Relaxed surfaces of HfNb2C2 (R-3m)

Miller indices refer to the conventional cell with roughly a = 3.2 Å, c = 22.5 Å. A slab's termination, or an adsorbate's site, needn't be the most stable one. Unless it was free, the lattice is the bulk crystal's, which may come from another functional.

A (01-15) slab (12 C, 6 Hf and 12 Nb atoms), relaxed in r2SCAN:
30
Lattice="3.1925 0 0 1.5962 8.9089 0 0 0 27.3218" pbc="T T F"
C 3.189 4.894 7.619
C 3.19 1.527 7.746
Nb 1.592 6.294 7.683
Hf 1.594 3.209 7.78
Nb 1.595 0.108 8.055
Nb 3.188 4.91 9.909
C 1.593 3.417 10.016
Hf 3.191 1.777 10.131
C 1.595 0.086 10.172
Nb 1.598 7.483 10.364
Nb 1.593 3.484 12.228
C 3.191 1.991 12.404
Hf 1.596 0.326 12.475
C 1.597 7.56 12.541
Nb 3.195 6.073 12.736
Nb 3.19 2.064 14.586
C 1.596 0.576 14.781
Hf 1.597 7.81 14.847
C 3.194 6.146 14.918
Nb 1.599 4.653 15.094
Nb 1.595 0.653 16.958
C 1.597 8.05 17.149
Hf 3.194 6.359 17.19
C 1.599 4.719 17.306
Nb 3.197 3.227 17.413
Nb 1.598 8.028 19.266
Hf 1.599 4.927 19.542
Nb 1.6 1.842 19.639
C 3.195 6.61 19.576
C 3.196 3.242 19.703

A (01-15) slab with HfNb2 beyond the crystal's formula (18 C, 10 Hf and 20 Nb atoms), relaxed in r2SCAN:
48
Lattice="3.1925 0 0 0 17.8178 0 0 0 24.9556" pbc="T T F"
C 0 4.899 7.617
C 1.596 13.764 7.59
Nb 1.596 6.333 7.716
Hf 0 12.201 7.748
Nb 0 15.214 7.683
C 0 1.54 7.75
Hf 1.596 3.224 7.79
Nb 1.596 0.122 8.063
Nb 0 8.71 8.077
Nb 0 4.923 9.922
Nb 1.596 13.802 9.881
C 1.596 3.432 10.022
C 0 12.295 9.96
Hf 0 1.787 10.14
Hf 1.596 10.634 10.088
C 1.596 0.093 10.174
C 0 8.947 10.173
Nb 0 16.4 10.365
Nb 1.596 7.456 10.455
Nb 1.596 3.5 12.236
Nb 0 12.393 12.153
C 1.596 10.895 12.325
C 0 2.002 12.412
Hf 1.596 0.329 12.478
Hf 0 9.238 12.478
C 0 16.474 12.543
C 1.596 7.58 12.631
Nb 1.596 14.975 12.72
Nb 0 6.082 12.802
Nb 1.596 11.02 14.501
Nb 0 2.075 14.591
C 1.596 0.564 14.782
C 0 9.528 14.783
Hf 0 16.689 14.815
Hf 1.596 7.841 14.868
C 1.596 15.043 14.933
C 0 6.18 14.995
Nb 0 13.552 15.034
Nb 1.596 4.673 15.074
Nb 1.596 0.535 16.892
Nb 0 9.765 16.878
Hf 0 6.274 17.208
Nb 1.596 12.142 17.24
Hf 1.596 15.252 17.166
C 0 16.935 17.205
Nb 0 3.261 17.273
C 0 13.576 17.339
C 1.596 4.711 17.366

A (01-15) slab with Hf beyond the crystal's formula (18 C, 10 Hf and 18 Nb atoms), relaxed in r2SCAN:
46
Lattice="3.1925 0 0 0 17.8178 0 0 0 24.9556" pbc="T T F"
C 1.596 13.831 7.631
Nb 0 15.227 7.728
C 0 1.643 7.772
Hf 1.596 3.219 7.831
C 1.596 10.461 7.811
Hf 0 12.172 7.83
Nb 1.596 0.164 8.066
Nb 0 9.089 8.12
Nb 0 4.962 9.931
Nb 1.596 13.85 9.95
C 1.596 3.485 10.022
Hf 0 1.816 10.144
C 0 12.363 10.068
C 1.596 0.128 10.166
C 0 9.04 10.172
Hf 1.596 10.738 10.179
Nb 1.596 7.514 10.381
Nb 0 16.445 10.358
Nb 1.596 3.466 12.249
Nb 0 12.441 12.283
C 0 1.989 12.418
Hf 1.596 0.329 12.478
C 1.596 7.563 12.501
Hf 0 9.238 12.478
C 1.596 10.912 12.454
C 0 16.486 12.538
Nb 0 6.035 12.673
Nb 1.596 15.009 12.707
Nb 0 2.03 14.597
Nb 1.596 10.961 14.575
C 1.596 0.53 14.79
Hf 1.596 7.737 14.777
C 0 9.435 14.783
Hf 0 16.659 14.811
C 0 6.112 14.888
C 1.596 14.99 14.933
Nb 1.596 4.625 15.006
Nb 0 13.513 15.024
Nb 0 9.386 16.836
Nb 1.596 0.493 16.889
Hf 0 6.303 17.126
C 1.596 8.014 17.145
Hf 1.596 15.257 17.125
Nb 0 3.249 17.228
C 0 16.833 17.184
C 1.596 4.644 17.325
